Relaxed structures from a DFT study of Mg on Ga's site at the threading screw (c-type) dislocation in GaN (P63mc)

They can include metastable forms and reference structures, such as a clean host or a free molecule. Learned potentials proposed many of the starting structures, and made any amorphous part.

The defect in the dipole's cell (Ga335MgN336, charge -1), relaxed in r2SCAN:
672
Lattice="17.5781 -19.2567 2.5678 20.6375 19.2567 -2.5087 0 0 10.3674" pbc="T T T"
N 15.38 13.303 -1.4
N 16.966 10.536 -1.341
N 23.314 10.563 -1.301
N 24.896 13.329 -1.289
N 20.139 10.553 -1.243
N 18.546 13.316 -1.193
N 21.722 13.324 -1.161
N 20.115 16.086 -0.951
N 23.292 16.094 -0.99
Ga 13.75 8.702 -0.919
Ga 26.524 8.725 -0.881
Ga 15.346 11.458 -0.805
Ga 15.344 5.952 -0.658
Ga 24.926 5.982 -0.67
Ga 16.941 8.705 -0.684
Ga 23.332 8.726 -0.663
Ga 24.926 11.475 -0.729
Ga 20.136 8.718 -0.596
Ga 18.535 11.463 -0.621
Ga 21.732 11.471 -0.596
Ga 16.931 14.218 -0.581
Ga 18.542 5.965 -0.507
Ga 21.735 5.978 -0.508
Ga 20.126 14.216 -0.463
Ga 23.321 14.222 -0.509
Ga 16.953 3.214 -0.324
Ga 20.144 3.226 -0.273
Ga 23.326 3.242 -0.338
N 4.252 3.241 -0.25
Ga 18.511 16.964 -0.248
Ga 21.701 16.967 -0.226
Ga 12.197 0.462 0.023
Ga 15.384 0.468 -0.005
Ga 18.568 0.472 0.008
Ga 21.739 0.484 0.018
Ga 24.88 0.517 -0.005
N 32.863 3.238 -0.014
N 7.495 3.231 0.06
N 9.263 0.389 0.236
Ga 2.633 2.288 0.232
Ga 23.385 -2.261 0.383
Ga 5.827 2.287 0.354
Ga 34.451 2.279 0.377
N 28.248 -3.169 0.476
Ga 13.825 -2.283 0.485
N 9.052 5.951 0.503
N 31.224 5.961 0.483
Ga 26.565 -2.233 0.611
Mg 31.249 2.136 0.614
N 29.507 3.232 0.683
N 10.619 8.704 0.694
N 29.655 8.733 0.742
Ga 24.982 -5.013 0.781
N 8.948 -3.146 0.779
N 10.738 3.215 0.809
Ga 32.868 4.987 0.838
N 7.43 -5.925 0.923
Ga 12.243 -5.024 0.911
Ga 10.634 -2.245 0.941
Ga 9.05 2.386 0.874
Ga 7.393 5.033 0.873
N 28.054 5.982 0.944
N 12.22 5.945 0.972
N 13.792 8.698 1.037
Ga 10.65 -7.773 1.145
Ga 26.568 -7.78 1.078
N 31.377 -3.158 1.128
Ga 8.985 7.781 1.149
N 26.481 8.738 1.074
N 15.392 11.441 1.148
Ga 28.153 -4.993 1.178
N 24.898 11.499 1.226
N 5.814 -3.164 1.318
Ga 29.702 5.002 1.33
N 15.371 5.921 1.3
N 24.898 5.959 1.284
N 16.964 8.688 1.27
N 23.312 8.723 1.291
N 18.554 11.464 1.332
Ga 29.74 -7.784 1.44
Ga 9.063 -4.986 1.366
N 13.799 3.138 1.44
N 26.471 3.176 1.352
Ga 10.582 5.025 1.391
N 18.55 5.934 1.448
N 21.727 5.949 1.447
N 20.138 8.707 1.357
N 21.726 11.481 1.357
N 16.979 14.224 1.372
N 23.31 14.254 1.446
Ga 7.478 -7.773 1.502
N 34.515 -3.161 1.508
Ga 29.742 -2.175 1.52
Ga 12.163 7.789 1.535
N 20.14 14.237 1.49
N 16.97 3.167 1.633
N 23.324 3.185 1.619
Ga 28.112 7.805 1.555
Ga 13.756 10.539 1.642
Ga 31.327 -5.023 1.67
N 7.162 -0.371 1.666
N 28.239 0.368 1.717
N 20.15 3.18 1.683
Ga 26.522 10.567 1.721
N 18.552 16.996 1.705
N 21.715 17.003 1.728
Ga 5.876 -5.032 1.787
N 4.163 -0.39 1.807
Ga 28.14 2.322 1.831
Ga 26.531 5.055 1.821
Ga 15.346 7.784 1.838
Ga 15.37 13.259 1.831
Ga 7.396 -2.253 1.891
N 1.021 -0.408 1.853
N 36.061 -0.406 1.916
N 32.847 -0.336 1.857
Ga 13.751 5.029 1.869
Ga 24.931 7.81 1.853
Ga 16.95 10.529 1.889
Ga 23.334 10.56 1.929
Ga 24.928 13.319 1.938
N 29.539 -0.26 2.048
N 12.25 0.291 1.978
N 15.413 0.396 1.951
N 18.587 0.419 1.964
N 21.772 0.426 1.975
N 24.972 0.415 1.958
Ga 18.545 7.792 1.998
Ga 21.739 7.805 2.004
Ga 20.14 10.547 1.987
Ga 18.543 13.288 2.035
Ga 32.894 -2.264 2.132
Ga 12.229 2.22 2.056
Ga 16.949 5.043 2.099
Ga 23.339 5.06 2.088
Ga 21.733 13.303 2.068
Ga 4.247 -2.279 2.189
N 2.62 2.352 2.188
Ga 20.146 5.052 2.165
Ga 23.321 16.058 2.236
N 15.417 -16.03 2.305
N 18.618 -16.023 2.251
N 17.016 -2.336 2.281
N 20.208 -2.325 2.264
N 23.412 -2.321 2.343
Ga 8.805 0.344 2.311
Ga 15.38 2.289 2.32
Ga 24.941 2.317 2.288
N 5.805 2.38 2.304
N 34.432 2.356 2.347
Ga 20.126 16.044 2.276
N 13.837 -2.36 2.436
Ga 18.563 2.301 2.4
Ga 21.751 2.31 2.4
N 17.003 -13.288 2.503
N 20.213 -13.283 2.511
N 18.614 -5.069 2.487
N 21.812 -5.062 2.534
N 18.609 -10.547 2.607
N 17.011 -7.81 2.632
N 20.213 -7.805 2.618
N 15.419 -5.079 2.587
N 26.647 -2.338 2.59
Ga 2.597 0.462 2.589
Ga 5.715 0.474 2.586
N 13.794 -13.28 2.657
N 23.425 -13.289 2.692
N 15.404 -10.548 2.686
N 21.815 -10.545 2.684
N 25.01 -5.049 2.737
Ga 17.006 -0.452 2.703
Ga 20.184 -0.443 2.705
Ga 23.375 -0.429 2.732
Ga 26.588 -0.419 2.746
Ga 34.466 0.457 2.675
Ga 37.647 0.455 2.664
Ga 31.349 0.602 2.736
N 31.168 2.472 2.738
Ga 17.018 -16.974 2.802
N 13.812 -7.815 2.798
N 23.414 -7.8 2.755
Ga 13.845 -0.458 2.755
N 8.964 2.271 2.83
N 7.422 5.061 2.827
N 32.845 5.092 2.806
N 25.016 -10.551 2.916
N 12.197 -10.537 2.913
N 12.232 -5.089 2.863
N 10.68 -2.42 2.901
N 26.602 -7.799 3.034
Ga 18.617 -3.2 2.98
Ga 21.806 -3.187 3.015
Ga 4.2 3.212 2.976
Ga 15.411 -14.23 3.122
Ga 18.605 -14.222 3.059
Ga 21.792 -14.22 3.147
N 10.609 -7.769 3.102
N 28.202 -5.066 3.137
Ga 15.444 -3.21 3.069
Ga 10.716 -0.534 3.109
N 9.031 7.767 3.107
Ga 17.013 -11.473 3.238
Ga 20.2 -11.465 3.24
Ga 17.028 -5.961 3.206
Ga 20.21 -5.95 3.183
Ga 25.006 -3.162 3.187
Ga 32.836 3.211 3.232
Ga 15.43 -8.721 3.344
Ga 18.613 -8.713 3.258
Ga 21.797 -8.705 3.323
Ga 23.393 -5.939 3.31
N 9.011 -4.99 3.327
Ga 7.376 3.18 3.272
N 29.621 5.046 3.294
Ga 13.825 -11.474 3.389
Ga 23.384 -11.467 3.402
N 29.786 -7.799 3.397
Ga 13.853 -5.976 3.386
Ga 12.302 -3.241 3.367
N 10.627 4.972 3.353
Ga 24.975 -8.71 3.537
N 7.433 -7.753 3.46
N 29.931 -2.485 3.462
N 12.204 7.753 3.494
N 28.064 7.803 3.512
Ga 12.237 -8.71 3.573
Ga 26.559 -5.949 3.601
N 31.418 -5.088 3.619
N 13.791 10.528 3.598
Ga 10.648 -11.481 3.684
Ga 10.655 -5.936 3.73
N 5.845 -4.979 3.745
Ga 28.194 -3.232 3.694
Ga 8.978 5.927 3.727
Ga 31.282 5.943 3.702
N 26.487 10.567 3.676
N 27.959 2.26 3.796
N 13.796 4.987 3.827
N 26.459 5.046 3.778
N 15.377 7.764 3.794
N 24.895 7.805 3.808
N 16.968 10.533 3.842
N 15.383 13.297 3.783
Ga 9.064 -8.699 3.906
Ga 28.151 -8.711 3.866
N 7.43 -2.171 3.85
Ga 29.661 3.2 3.881
Ga 10.572 8.701 3.921
N 20.141 10.551 3.94
N 23.314 10.563 3.883
N 24.896 13.33 3.894
Ga 29.751 -5.964 4.024
Ga 9.079 -3.166 3.984
N 12.242 2.178 4.001
Ga 10.564 3.139 4.002
N 23.304 5.041 4.042
N 18.553 7.779 3.951
N 21.725 7.795 3.957
Ga 29.702 8.717 3.968
N 18.55 13.309 3.989
N 21.724 13.323 4.022
Ga 7.478 -5.932 4.15
N 32.995 -2.266 4.077
N 4.256 -2.232 4.144
Ga 29.724 -0.707 4.122
N 16.966 5.013 4.053
N 20.139 5.028 4.119
N 24.872 2.285 4.24
Ga 12.154 5.933 4.199
Ga 28.111 5.97 4.166
N 20.119 16.082 4.232
N 23.294 16.093 4.193
N 15.382 2.248 4.274
Ga 13.75 8.701 4.265
Ga 26.523 8.728 4.302
Ga 31.397 -3.3 4.378
N 18.557 2.266 4.354
N 21.726 2.277 4.353
Ga 15.347 11.454 4.379
Ga 5.895 -3.176 4.542
N 2.646 0.502 4.542
N 5.849 0.536 4.518
Ga 15.344 5.951 4.526
Ga 24.925 5.985 4.513
Ga 16.942 8.704 4.5
Ga 23.331 8.727 4.52
Ga 24.926 11.476 4.455
N 34.5 0.488 4.629
N 37.675 0.493 4.618
Ga 26.515 3.253 4.57
Ga 20.137 8.717 4.587
Ga 18.537 11.459 4.563
Ga 21.732 11.47 4.587
Ga 16.937 14.207 4.602
Ga 34.525 -3.228 4.73
N 13.777 -0.507 4.711
N 16.977 -0.489 4.657
N 20.157 -0.481 4.659
N 23.312 -0.478 4.685
N 26.398 -0.48 4.706
N 31.304 0.384 4.67
Ga 13.743 3.201 4.662
Ga 18.542 5.964 4.677
Ga 21.734 5.978 4.676
Ga 20.127 14.213 4.721
Ga 23.322 14.222 4.675
N 17.004 -16.915 4.759
Ga 23.327 3.244 4.846
N 18.601 -3.225 4.935
Ga 7.505 -0.404 4.904
Ga 28.007 0.524 4.907
N 4.25 3.241 4.934
Ga 16.953 3.214 4.86
Ga 20.144 3.226 4.91
Ga 18.516 16.957 4.935
N 18.605 -14.174 5.014
N 15.394 -3.231 5.026
N 21.806 -3.221 4.972
Ga 4.256 -0.449 5.04
Ga 21.703 16.965 4.957
N 15.404 -14.177 5.079
N 21.802 -14.166 5.101
N 20.213 -5.962 5.138
N 25.017 -3.216 5.148
Ga 1.054 -0.459 5.081
Ga 32.904 -0.509 5.069
Ga 36.082 -0.47 5.14
N 10.465 -0.404 5.09
N 17.007 -11.441 5.192
N 20.209 -11.437 5.194
N 18.611 -8.702 5.211
N 17.007 -5.965 5.16
Ga 12.197 0.462 5.207
Ga 15.385 0.468 5.179
Ga 18.568 0.472 5.192
Ga 21.739 0.484 5.201
Ga 24.882 0.517 5.177
N 7.495 3.23 5.244
N 32.821 3.222 5.204
N 13.805 -11.437 5.345
N 15.406 -8.702 5.298
N 21.816 -8.703 5.277
N 13.797 -5.962 5.343
N 23.42 -5.962 5.267
N 12.168 -3.205 5.331
N 23.411 -11.448 5.357
N 9.263 0.389 5.42
Ga 2.631 2.289 5.415
Ga 15.403 -16.058 5.53
Ga 18.596 -16.05 5.478
N 12.199 -8.699 5.53
N 25.016 -8.718 5.493
Ga 17.008 -2.283 5.51
Ga 20.197 -2.277 5.491
Ga 5.827 2.287 5.538
N 10.605 -11.457 5.643
N 26.618 -5.96 5.56
Ga 23.385 -2.261 5.567
Ga 34.458 2.265 5.567
Ga 17.007 -13.304 5.731
Ga 20.191 -13.296 5.74
N 10.591 -5.933 5.69
Ga 18.612 -5.034 5.716
N 28.243 -3.18 5.652
Ga 13.826 -2.283 5.668
N 9.051 5.95 5.686
N 31.225 5.965 5.663
Ga 18.605 -10.545 5.837
N 28.198 -8.728 5.823
Ga 20.205 -7.786 5.847
Ga 15.426 -5.038 5.817
Ga 21.8 -5.026 5.763
Ga 26.567 -2.23 5.792
N 29.578 3.203 5.843
Ga 13.824 -13.302 5.878
Ga 23.375 -13.301 5.918
Ga 15.421 -10.548 5.915
Ga 21.792 -10.542 5.913
N 9.02 -8.696 5.863
Ga 17.018 -7.791 5.863
Ga 31.262 2.253 5.85
N 10.619 8.703 5.878
N 29.655 8.731 5.926
Ga 13.832 -7.793 6.028
Ga 23.391 -7.783 5.983
N 29.793 -5.955 5.981
Ga 24.982 -5.013 5.964
N 8.948 -3.145 5.963
N 10.738 3.215 5.993
Ga 32.869 5.018 6.039
Ga 24.978 -10.552 6.143
Ga 12.236 -10.548 6.14
N 7.43 -5.924 6.107
Ga 12.244 -5.024 6.095
Ga 10.634 -2.244 6.124
Ga 9.049 2.386 6.057
Ga 7.392 5.032 6.057
N 28.064 5.964 6.123
N 12.221 5.945 6.156
N 13.792 8.696 6.221
Ga 10.65 -7.772 6.329
Ga 26.567 -7.782 6.261
N 31.387 -3.172 6.308
Ga 8.985 7.78 6.333
N 26.486 8.732 6.258
N 15.392 11.437 6.332
Ga 28.149 -5.001 6.362
N 24.9 11.496 6.41
Ga 9.063 -4.985 6.55
N 5.814 -3.164 6.501
N 26.501 3.171 6.53
Ga 29.711 5.008 6.508
N 15.371 5.92 6.483
N 24.904 5.954 6.469
N 16.965 8.686 6.454
N 20.139 8.705 6.541
N 23.315 8.721 6.475
N 18.556 11.46 6.516
N 21.727 11.479 6.541
Ga 29.74 -7.787 6.624
N 13.799 3.138 6.624
Ga 10.582 5.025 6.575
N 18.551 5.933 6.632
N 21.73 5.947 6.631
N 16.984 14.213 6.556
N 23.311 14.252 6.63
Ga 7.478 -7.772 6.686
N 34.529 -3.179 6.686
Ga 29.732 -2.213 6.693
Ga 12.163 7.788 6.719
Ga 28.116 7.796 6.736
N 20.141 14.235 6.674
N 7.163 -0.371 6.849
N 16.971 3.166 6.817
N 23.333 3.183 6.803
Ga 13.756 10.538 6.826
Ga 31.329 -5.032 6.856
N 28.239 0.354 6.886
N 20.153 3.18 6.867
Ga 26.524 10.563 6.904
N 18.552 16.991 6.889
N 21.716 17.001 6.911
Ga 5.877 -5.031 6.971
N 1.025 -0.409 7.036
N 4.165 -0.39 6.99
N 32.901 -0.392 7.027
Ga 28.149 2.294 7.032
Ga 26.535 5.05 7.008
Ga 15.347 7.784 7.022
Ga 24.933 7.807 7.037
Ga 15.371 13.256 7.014
Ga 7.396 -2.253 7.075
N 36.072 -0.413 7.098
N 15.413 0.396 7.135
N 18.588 0.419 7.148
N 24.976 0.413 7.141
Ga 13.751 5.029 7.053
Ga 16.951 10.527 7.073
Ga 23.335 10.558 7.113
Ga 24.929 13.317 7.122
N 29.52 -0.302 7.216
N 12.251 0.291 7.162
N 21.774 0.426 7.159
Ga 12.229 2.22 7.24
Ga 18.545 7.791 7.181
Ga 21.74 7.804 7.188
Ga 20.142 10.545 7.171
Ga 18.546 13.284 7.22
Ga 32.91 -2.3 7.319
Ga 16.95 5.043 7.283
Ga 20.147 5.052 7.349
Ga 23.341 5.058 7.272
Ga 21.734 13.302 7.252
N 18.613 -16.021 7.434
Ga 4.248 -2.279 7.372
N 20.208 -2.325 7.448
N 2.622 2.352 7.372
Ga 23.321 16.057 7.42
N 15.402 -16.026 7.487
N 17.016 -2.336 7.465
N 23.411 -2.321 7.526
Ga 8.805 0.344 7.494
Ga 15.381 2.289 7.503
Ga 24.951 2.315 7.469
N 34.454 2.339 7.523
N 5.806 2.38 7.487
Ga 20.127 16.043 7.46
N 13.837 -2.36 7.62
Ga 18.565 2.301 7.584
Ga 21.756 2.31 7.583
N 17.002 -13.288 7.687
N 20.212 -13.284 7.695
N 18.613 -5.07 7.671
N 21.811 -5.062 7.718
N 13.791 -13.288 7.837
N 18.608 -10.548 7.791
N 17.011 -7.811 7.816
N 20.212 -7.806 7.801
N 15.419 -5.079 7.771
N 26.645 -2.341 7.772
Ga 2.599 0.462 7.773
Ga 5.716 0.474 7.769
Ga 31.372 0.511 7.844
Ga 37.652 0.453 7.847
N 31.244 2.401 7.837
N 23.425 -13.289 7.875
N 15.403 -10.551 7.87
N 21.815 -10.545 7.868
N 23.413 -7.8 7.939
N 25.008 -5.051 7.92
Ga 13.846 -0.459 7.939
Ga 17.006 -0.452 7.886
Ga 20.185 -0.443 7.889
Ga 23.377 -0.429 7.916
Ga 26.588 -0.423 7.934
Ga 34.48 0.441 7.866
Ga 17.013 -16.972 7.983
N 13.812 -7.815 7.982
N 12.232 -5.09 8.047
N 8.964 2.271 8.014
N 7.422 5.061 8.011
N 32.844 5.088 7.985
N 25.015 -10.552 8.1
N 12.198 -10.538 8.097
N 10.68 -2.421 8.085
Ga 18.604 -14.221 8.243
N 26.599 -7.804 8.217
Ga 18.617 -3.2 8.164
Ga 21.805 -3.187 8.199
Ga 4.201 3.213 8.16
Ga 15.412 -14.229 8.31
Ga 21.791 -14.22 8.331
N 10.609 -7.771 8.286
N 28.194 -5.077 8.32
Ga 15.444 -3.21 8.253
Ga 10.716 -0.535 8.293
N 9.031 7.768 8.291
Ga 17.013 -11.473 8.422
Ga 20.2 -11.466 8.424
Ga 18.613 -8.713 8.441
Ga 17.028 -5.961 8.39
Ga 20.209 -5.95 8.367
Ga 25.005 -3.163 8.369
Ga 32.877 3.201 8.43
Ga 15.429 -8.722 8.528
Ga 21.797 -8.706 8.507
Ga 23.392 -5.94 8.494
N 9.011 -4.991 8.511
Ga 7.377 3.18 8.456
N 10.627 4.972 8.537
N 29.627 5.027 8.469
Ga 13.825 -11.474 8.573
Ga 23.383 -11.467 8.586
N 7.434 -7.754 8.643
N 29.785 -7.803 8.581
Ga 13.853 -5.976 8.57
Ga 12.302 -3.241 8.551
N 29.916 -2.529 8.623
Ga 24.973 -8.712 8.721
N 12.204 7.753 8.677
N 28.067 7.795 8.693
Ga 12.237 -8.71 8.757
Ga 26.554 -5.955 8.786
N 31.418 -5.098 8.804
N 13.791 10.53 8.782
Ga 10.648 -11.477 8.871
Ga 10.655 -5.937 8.914
N 5.846 -4.98 8.929
Ga 28.184 -3.245 8.881
Ga 8.979 5.927 8.91
Ga 31.286 5.935 8.895
N 26.488 10.565 8.859
Ga 28.15 -8.713 9.049
N 7.43 -2.171 9.034
N 27.944 2.23 8.982
N 13.796 4.987 9.011
N 26.462 5.037 8.963
N 15.377 7.765 8.978
N 24.896 7.802 8.991
Ga 9.063 -8.7 9.09
Ga 29.602 3.216 9.133
N 18.553 7.78 9.135
N 21.725 7.796 9.141
Ga 10.573 8.702 9.105
Ga 29.748 -5.968 9.207
Ga 9.079 -3.167 9.168
N 12.241 2.178 9.184
Ga 10.565 3.139 9.185
N 16.966 5.013 9.237
N 23.304 5.04 9.225
Ga 29.703 8.715 9.153
Ga 7.478 -5.933 9.333
N 33.001 -2.302 9.261
N 4.256 -2.233 9.328
Ga 29.716 -0.744 9.267
N 20.139 5.028 9.303
N 24.868 2.281 9.42
Ga 12.154 5.934 9.383
Ga 28.11 5.967 9.36
N 15.382 2.248 9.457
N 18.557 2.266 9.538
N 21.724 2.276 9.536
Ga 31.388 -3.305 9.559
Ga 5.896 -3.177 9.726
N 31.286 0.275 9.738
N 2.645 0.501 9.726
N 5.849 0.535 9.702
N 16.976 -0.489 9.841
N 20.157 -0.481 9.843
N 34.489 0.475 9.82
N 37.673 0.49 9.802
Ga 13.742 3.201 9.846
Ga 26.509 3.245 9.765
N 17.011 -16.917 9.94
Ga 34.529 -3.239 9.917
N 13.776 -0.507 9.895
N 23.311 -0.478 9.868
N 26.393 -0.485 9.896
N 18.6 -3.225 10.119
Ga 7.505 -0.404 10.088
Ga 28.019 0.489 10.107
N 18.605 -14.174 10.198
N 15.393 -3.231 10.21
N 21.805 -3.221 10.156
Ga 32.88 -0.525 10.232
Ga 4.256 -0.449 10.224
N 15.404 -14.18 10.265
N 21.802 -14.166 10.285
N 17.007 -5.966 10.344
N 20.213 -5.963 10.322
N 25.017 -3.218 10.331
Ga 1.053 -0.461 10.264
Ga 36.077 -0.472 10.324
N 10.464 -0.405 10.274
N 17.006 -11.441 10.375
N 20.209 -11.437 10.377
N 18.611 -8.702 10.395
N 13.804 -11.44 10.527
N 23.411 -11.448 10.541
N 15.405 -8.703 10.482
N 21.816 -8.703 10.461
N 13.797 -5.962 10.527
N 23.42 -5.962 10.451
N 12.168 -3.205 10.514
Ga 15.414 -16.063 10.717
Ga 18.6 -16.051 10.662
N 12.198 -8.702 10.714
N 25.016 -8.717 10.677
N 26.62 -5.957 10.746
Ga 17.008 -2.283 10.694
Ga 20.197 -2.277 10.675
N 10.604 -11.465 10.828
Ga 17.006 -13.304 10.916
Ga 20.192 -13.296 10.924
N 10.591 -5.934 10.873
Ga 18.612 -5.034 10.9
Ga 21.8 -5.027 10.947
Ga 18.605 -10.545 11.021
N 9.02 -8.699 11.046
N 28.199 -8.726 11.007
Ga 17.018 -7.792 11.046
Ga 20.204 -7.786 11.031
Ga 15.426 -5.039 11.001
Ga 13.824 -13.304 11.07
Ga 23.375 -13.301 11.102
Ga 15.421 -10.549 11.1
Ga 21.792 -10.542 11.097
Ga 13.831 -7.794 11.212
Ga 23.391 -7.783 11.167
N 29.793 -5.952 11.165
Ga 12.235 -10.551 11.325
Ga 24.978 -10.552 11.327
